Relaxed structures from a DFT study of Ti(cyclo[CCHCHCHCH])(CH3)2Cp adsorbed on Si-terminated C54-TiSi2(111)

They can include metastable forms and reference structures, such as a clean host or a free molecule. Learned potentials proposed many of the starting structures, and made any amorphous part.

A slab (C12H15Si64Ti33), relaxed in rev-vdW-DF2 with the first 40 atoms held:
124
Lattice="13.9682 0 0 -5.9337 13.0041 0 0 0 27.5" pbc="T T F"
Si 10.981 0.555 6
Si 1.509 2.181 6
Si 6.006 3.806 6
Si 10.502 5.432 6
Si 1.03 7.057 6
Si 5.526 8.683 6
Si -3.946 10.308 6
Si 0.551 11.934 6
Si 8.08 1.548 6.934
Si -1.392 3.174 6.934
Si 3.104 4.799 6.934
Si 7.601 6.425 6.934
Si -1.871 8.05 6.934
Si 2.625 9.676 6.934
Si 7.122 11.301 6.934
Si -2.35 12.927 6.934
Ti 13.449 0.798 7.256
Ti 3.977 2.423 7.256
Ti 8.473 4.049 7.256
Ti -0.999 5.674 7.256
Ti 3.498 7.3 7.256
Ti 7.994 8.925 7.256
Ti -1.478 10.551 7.256
Ti 3.019 12.176 7.256
Ti 6.051 0.165 8.19
Ti 10.548 1.791 8.19
Ti 1.076 3.416 8.19
Ti 5.572 5.042 8.19
Ti 10.068 6.667 8.19
Ti 0.597 8.293 8.19
Ti 5.093 9.918 8.19
Ti -4.379 11.544 8.19
Si 1.948 1.04 8.512
Si 6.445 2.666 8.512
Si 10.941 4.291 8.512
Si 1.469 5.917 8.512
Si 5.965 7.542 8.512
Si -3.506 9.168 8.512
Si 0.99 10.793 8.512
Si 5.486 12.419 8.512
Si -1.457 6.948 9.447
Si 3.049 8.589 9.448
Si 8.509 0.455 9.455
Si 13 2.075 9.457
Si 3.535 3.706 9.453
Si 8.025 5.329 9.455
Si 7.55 10.199 9.459
Si -1.925 11.827 9.456
Si 4.336 1.289 9.736
Si 8.835 2.918 9.739
Si -0.644 4.546 9.726
Si 3.842 6.185 9.728
Si 8.355 7.791 9.734
Si -1.124 9.414 9.717
Si 3.38 11.053 9.725
Si 7.876 12.668 9.735
Si 10.916 0.66 10.546
Si 1.445 2.276 10.548
Si 5.44 8.783 10.55
Si -4.01 10.411 10.547
Si 0.48 12.051 10.543
Si 5.962 3.911 10.55
Si 10.417 5.536 10.559
Si 0.994 7.186 10.6
Ti 6.818 1.521 11.137
Ti 11.308 3.148 11.13
Ti 1.835 4.775 11.121
Ti 6.332 6.405 11.128
Ti -3.123 8.024 11.129
Ti 1.359 9.677 11.081
Ti 5.863 11.275 11.13
Ti -3.61 12.897 11.136
Ti 13.366 0.911 11.902
Ti 3.897 2.538 11.903
Ti 8.385 4.179 11.905
Ti -1.095 5.774 11.903
Ti 7.921 9.048 11.901
Ti -1.537 10.647 11.899
Ti 2.938 12.312 11.894
Ti 3.397 7.421 11.952
Si -0.283 3.431 12.234
Si 4.244 5.057 12.151
Si -0.646 8.287 12.21
Si 3.75 9.97 12.237
Si 4.7 0.192 12.259
Si 9.192 1.84 12.273
Si 8.726 6.71 12.264
Si 8.251 11.582 12.271
Si 11.071 0.444 12.907
Si 1.602 2.072 12.917
Si 6.097 3.665 12.919
Si 10.601 5.309 12.929
Si 5.637 8.596 12.911
Si -3.838 10.184 12.906
Si 0.655 11.825 12.903
Si 1.065 6.618 12.975
C 2.286 7.302 14.24
H 1.575 9.405 14.568
H 3.596 5.535 14.745
C 3.339 6.575 14.918
C 2.254 8.604 14.851
H 0.682 4.719 15.145
H -0.66 8.537 15.115
C 3.9 7.407 15.904
C 3.222 8.657 15.868
H 2.192 4.385 16.03
H -1.344 6.108 16.033
C 1.222 4.903 16.09
C -0.455 8.154 16.113
Ti 1.574 6.994 16.54
H 3.429 9.514 16.508
C -0.83 6.88 16.601
H 4.715 7.144 16.572
H 0.633 4.452 16.902
H 0.641 9.845 17.094
C 0.226 8.842 17.156
C -0.384 6.78 17.941
H 3.484 5.766 18.026
C 2.702 6.486 18.313
C 0.263 7.99 18.286
H -0.473 5.904 18.578
H 3.194 7.358 18.776
H 2.054 6.018 19.067
H 0.727 8.215 19.242

A slab (C12H15Si64Ti33), relaxed in rev-vdW-DF2 with the first 40 atoms held:
124
Lattice="13.9682 0 0 -5.9337 13.0041 0 0 0 27.5" pbc="T T F"
Si 10.981 0.555 6
Si 1.509 2.181 6
Si 6.006 3.806 6
Si 10.502 5.432 6
Si 1.03 7.057 6
Si 5.526 8.683 6
Si -3.946 10.308 6
Si 0.551 11.934 6
Si 8.08 1.548 6.934
Si -1.392 3.174 6.934
Si 3.104 4.799 6.934
Si 7.601 6.425 6.934
Si -1.871 8.05 6.934
Si 2.625 9.676 6.934
Si 7.122 11.301 6.934
Si -2.35 12.927 6.934
Ti 13.449 0.798 7.256
Ti 3.977 2.423 7.256
Ti 8.473 4.049 7.256
Ti -0.999 5.674 7.256
Ti 3.498 7.3 7.256
Ti 7.994 8.925 7.256
Ti -1.478 10.551 7.256
Ti 3.019 12.176 7.256
Ti 6.051 0.165 8.19
Ti 10.548 1.791 8.19
Ti 1.076 3.416 8.19
Ti 5.572 5.042 8.19
Ti 10.068 6.667 8.19
Ti 0.597 8.293 8.19
Ti 5.093 9.918 8.19
Ti -4.379 11.544 8.19
Si 1.948 1.04 8.512
Si 6.445 2.666 8.512
Si 10.941 4.291 8.512
Si 1.469 5.917 8.512
Si 5.965 7.542 8.512
Si -3.506 9.168 8.512
Si 0.99 10.793 8.512
Si 5.486 12.419 8.512
Si 3.039 8.574 9.447
Si 7.545 10.213 9.45
Si 8.505 0.448 9.455
Si 13.005 2.08 9.455
Si 3.528 3.7 9.456
Si 8.031 5.332 9.453
Si -1.448 6.954 9.455
Si -1.922 11.824 9.459
Si 4.337 1.289 9.733
Si 8.832 2.915 9.737
Si -0.637 4.543 9.739
Si 3.851 6.172 9.725
Si 8.34 7.809 9.732
Si -1.117 9.416 9.734
Si 3.373 11.039 9.718
Si 7.876 12.677 9.726
Si 10.909 0.672 10.54
Si 1.443 2.285 10.546
Si 5.943 3.905 10.548
Si 0.486 12.036 10.545
Si 10.454 5.536 10.551
Si 0.945 7.162 10.558
Si 5.487 8.813 10.595
Si -4.033 10.408 10.551
Ti 6.819 1.517 11.132
Ti 11.313 3.146 11.137
Ti 1.835 4.772 11.128
Ti 6.332 6.403 11.121
Ti -3.14 8.03 11.13
Ti 1.373 9.65 11.131
Ti 5.853 11.303 11.084
Ti -3.609 12.901 11.13
Ti 13.368 0.934 11.893
Ti 3.892 2.534 11.901
Ti 8.39 4.166 11.903
Ti -1.088 5.804 11.905
Ti 3.405 7.397 11.903
Ti -1.553 10.672 11.901
Ti 2.957 12.274 11.899
Ti 7.893 9.05 11.952
Si 4.217 5.051 12.225
Si 8.735 6.687 12.166
Si 3.846 9.912 12.216
Si 8.244 11.597 12.241
Si 4.712 0.202 12.269
Si 9.192 1.819 12.262
Si -0.281 3.465 12.272
Si -0.745 8.335 12.266
Si 11.083 0.453 12.899
Si 1.598 2.07 12.907
Si 6.098 3.669 12.914
Si 10.592 5.292 12.919
Si 1.131 6.934 12.927
Si -3.837 10.223 12.914
Si 0.656 11.808 12.905
Si 5.565 8.26 12.968
C 6.766 8.949 14.25
H 6.017 11.046 14.543
H 8.096 7.208 14.796
H 5.79 6.04 14.855
C 6.697 10.259 14.856
C 7.81 8.244 14.963
H 3.759 9.695 15.184
H 3.445 7.067 15.678
C 5.56 6.375 15.865
C 7.645 10.336 15.885
C 8.324 9.088 15.964
C 4.209 9.841 16.182
C 4.319 6.897 16.303
H 4.475 10.905 16.28
Ti 5.978 8.635 16.499
H 7.832 11.201 16.515
H 9.108 8.831 16.673
H 3.443 9.598 16.933
H 7.48 6.013 16.964
C 6.449 6.359 16.975
C 4.437 7.194 17.682
C 5.746 6.856 18.1
H 6.409 10.694 18.227
H 3.671 7.649 18.303
C 6.378 9.607 18.39
H 7.34 9.3 18.833
H 6.149 6.976 19.101
H 5.58 9.386 19.113

A slab (C12H15Si64Ti33), relaxed in rev-vdW-DF2 with the first 40 atoms held:
124
Lattice="13.9682 0 0 -5.9337 13.0041 0 0 0 27.5" pbc="T T F"
Si 10.981 0.555 6
Si 1.509 2.181 6
Si 6.006 3.806 6
Si 10.502 5.432 6
Si 1.03 7.057 6
Si 5.526 8.683 6
Si -3.946 10.308 6
Si 0.551 11.934 6
Si 8.08 1.548 6.934
Si -1.392 3.174 6.934
Si 3.104 4.799 6.934
Si 7.601 6.425 6.934
Si -1.871 8.05 6.934
Si 2.625 9.676 6.934
Si 7.122 11.301 6.934
Si -2.35 12.927 6.934
Ti 13.449 0.798 7.256
Ti 3.977 2.423 7.256
Ti 8.473 4.049 7.256
Ti -0.999 5.674 7.256
Ti 3.498 7.3 7.256
Ti 7.994 8.925 7.256
Ti -1.478 10.551 7.256
Ti 3.019 12.176 7.256
Ti 6.051 0.165 8.19
Ti 10.548 1.791 8.19
Ti 1.076 3.416 8.19
Ti 5.572 5.042 8.19
Ti 10.068 6.667 8.19
Ti 0.597 8.293 8.19
Ti 5.093 9.918 8.19
Ti -4.379 11.544 8.19
Si 1.948 1.04 8.512
Si 6.445 2.666 8.512
Si 10.941 4.291 8.512
Si 1.469 5.917 8.512
Si 5.965 7.542 8.512
Si -3.506 9.168 8.512
Si 0.99 10.793 8.512
Si 5.486 12.419 8.512
Si 3.039 8.573 9.447
Si 7.545 10.214 9.449
Si 8.505 0.448 9.455
Si 13.005 2.08 9.455
Si 3.528 3.7 9.456
Si 8.031 5.332 9.453
Si -1.448 6.954 9.456
Si -1.922 11.824 9.459
Si 4.337 1.289 9.733
Si 8.832 2.915 9.737
Si -0.637 4.544 9.739
Si 3.852 6.172 9.725
Si 8.34 7.809 9.732
Si -1.117 9.416 9.734
Si 3.372 11.039 9.718
Si 7.877 12.678 9.725
Si 10.908 0.673 10.539
Si 1.443 2.285 10.546
Si 5.942 3.905 10.548
Si 0.486 12.036 10.545
Si 10.454 5.537 10.551
Si 0.946 7.162 10.559
Si 5.489 8.814 10.599
Si -4.035 10.408 10.55
Ti 6.819 1.517 11.131
Ti 11.313 3.147 11.138
Ti 1.835 4.772 11.129
Ti 6.333 6.403 11.122
Ti -3.14 8.031 11.131
Ti 1.373 9.649 11.13
Ti 5.853 11.305 11.08
Ti -3.609 12.901 11.13
Ti 13.367 0.936 11.892
Ti 3.892 2.533 11.901
Ti 8.389 4.166 11.903
Ti -1.088 5.804 11.905
Ti 3.406 7.396 11.905
Ti -1.553 10.672 11.901
Ti 2.958 12.273 11.899
Ti 7.892 9.052 11.951
Si 4.217 5.049 12.227
Si 8.734 6.688 12.166
Si 3.848 9.91 12.213
Si 8.241 11.599 12.243
Si 4.712 0.201 12.269
Si 9.191 1.819 12.261
Si -0.281 3.466 12.273
Si -0.744 8.335 12.266
Si 11.083 0.455 12.898
Si 1.597 2.07 12.907
Si 6.098 3.667 12.913
Si 10.592 5.294 12.92
Si 1.131 6.934 12.928
Si -3.838 10.23 12.912
Si 0.656 11.807 12.905
Si 5.569 8.245 12.972
C 6.756 8.982 14.241
H 5.911 11.043 14.527
H 8.173 7.311 14.786
C 6.631 10.291 14.839
H 5.939 6.029 14.877
C 7.84 8.333 14.946
H 3.718 9.553 15.191
H 3.553 6.933 15.732
C 5.706 6.359 15.888
C 8.324 9.208 15.937
C 7.585 10.422 15.857
C 4.17 9.741 16.18
C 4.445 6.816 16.343
H 4.373 10.82 16.26
Ti 6.008 8.644 16.499
H 7.736 11.299 16.479
H 9.127 8.995 16.64
H 3.429 9.466 16.944
H 7.659 6.11 16.96
C 6.611 6.401 16.984
C 4.569 7.131 17.718
C 5.902 6.87 18.116
H 6.325 10.747 18.194
H 3.789 7.55 18.348
C 6.365 9.663 18.373
H 7.348 9.424 18.811
H 6.313 7.022 19.109
H 5.589 9.402 19.107

A slab (C12H15Si64Ti33), relaxed in rev-vdW-DF2 with the first 40 atoms held:
124
Lattice="13.9682 0 0 -5.9337 13.0041 0 0 0 27.5" pbc="T T F"
Si 10.981 0.555 6
Si 1.509 2.181 6
Si 6.006 3.806 6
Si 10.502 5.432 6
Si 1.03 7.057 6
Si 5.526 8.683 6
Si -3.946 10.308 6
Si 0.551 11.934 6
Si 8.08 1.548 6.934
Si -1.392 3.174 6.934
Si 3.104 4.799 6.934
Si 7.601 6.425 6.934
Si -1.871 8.05 6.934
Si 2.625 9.676 6.934
Si 7.122 11.301 6.934
Si -2.35 12.927 6.934
Ti 13.449 0.798 7.256
Ti 3.977 2.423 7.256
Ti 8.473 4.049 7.256
Ti -0.999 5.674 7.256
Ti 3.498 7.3 7.256
Ti 7.994 8.925 7.256
Ti -1.478 10.551 7.256
Ti 3.019 12.176 7.256
Ti 6.051 0.165 8.19
Ti 10.548 1.791 8.19
Ti 1.076 3.416 8.19
Ti 5.572 5.042 8.19
Ti 10.068 6.667 8.19
Ti 0.597 8.293 8.19
Ti 5.093 9.918 8.19
Ti -4.379 11.544 8.19
Si 1.948 1.04 8.512
Si 6.445 2.666 8.512
Si 10.941 4.291 8.512
Si 1.469 5.917 8.512
Si 5.965 7.542 8.512
Si -3.506 9.168 8.512
Si 0.99 10.793 8.512
Si 5.486 12.419 8.512
Si 7.536 10.199 9.446
Si -1.926 11.841 9.448
Si 8.508 0.445 9.459
Si 13.001 2.073 9.456
Si 3.534 3.705 9.455
Si 8.024 5.325 9.456
Si -1.44 6.956 9.452
Si 3.049 8.579 9.455
Si 4.339 1.299 9.726
Si 8.834 2.914 9.735
Si -0.639 4.539 9.736
Si 3.86 6.169 9.739
Si 8.348 7.797 9.725
Si -1.134 9.436 9.728
Si 3.379 11.041 9.734
Si 7.868 12.665 9.717
Si 10.916 0.657 10.547
Si 1.439 2.298 10.542
Si 5.94 3.91 10.546
Si 10.437 5.526 10.547
Si 0.987 7.162 10.55
Si 5.441 8.787 10.559
Si -3.98 10.438 10.602
Si 0.461 12.033 10.55
Ti 6.821 1.521 11.132
Ti 11.316 3.143 11.135
Ti 1.843 4.771 11.137
Ti 6.332 6.398 11.129
Ti -3.14 8.024 11.117
Ti 1.356 9.656 11.129
Ti 5.869 11.275 11.128
Ti -3.616 12.929 11.081
Ti 13.39 0.892 11.9
Ti 3.896 2.56 11.893
Ti 8.39 4.16 11.902
Ti -1.08 5.789 11.902
Ti 3.409 7.43 11.905
Ti 7.897 9.023 11.902
Ti 2.944 12.298 11.901
Ti -1.58 10.673 11.952
Si -0.734 8.308 12.146
Si 4.703 0.217 12.248
Si 8.71 6.68 12.23
Si 8.348 11.534 12.206
Si 9.209 1.828 12.271
Si -0.276 3.442 12.258
Si 4.216 5.091 12.273
Si 3.751 9.96 12.264
Si 11.088 0.43 12.906
Si 1.613 2.071 12.902
Si 6.094 3.696 12.907
Si 10.595 5.32 12.916
Si 1.119 6.919 12.919
Si 5.625 8.56 12.928
Si 0.658 11.849 12.911
Si -3.908 9.845 12.974
C -2.707 10.554 14.246
H -3.535 12.606 14.614
H -1.306 8.849 14.723
C -1.62 9.87 14.915
C -2.814 11.838 14.887
H 9.852 7.843 15.067
H 8.231 11.549 15.106
C -1.112 10.709 15.925
C -1.857 11.92 15.911
H -2.614 7.589 15.992
C -3.619 8.04 16.033
H 7.711 9.063 15.978
C 8.454 11.164 16.1
Ti -3.413 10.141 16.528
C 8.165 9.858 16.565
H -0.288 10.475 16.592
H -1.705 12.77 16.574
H 9.767 7.53 16.816
H -4.549 12.911 17.119
C -4.893 11.88 17.161
C 8.605 9.768 17.906
H -1.441 9.016 18.019
C -2.275 9.674 18.307
C -4.806 11.015 18.278
H 8.573 8.877 18.528
H -1.853 10.568 18.795
H -2.902 9.145 19.039
H -4.365 11.256 19.24
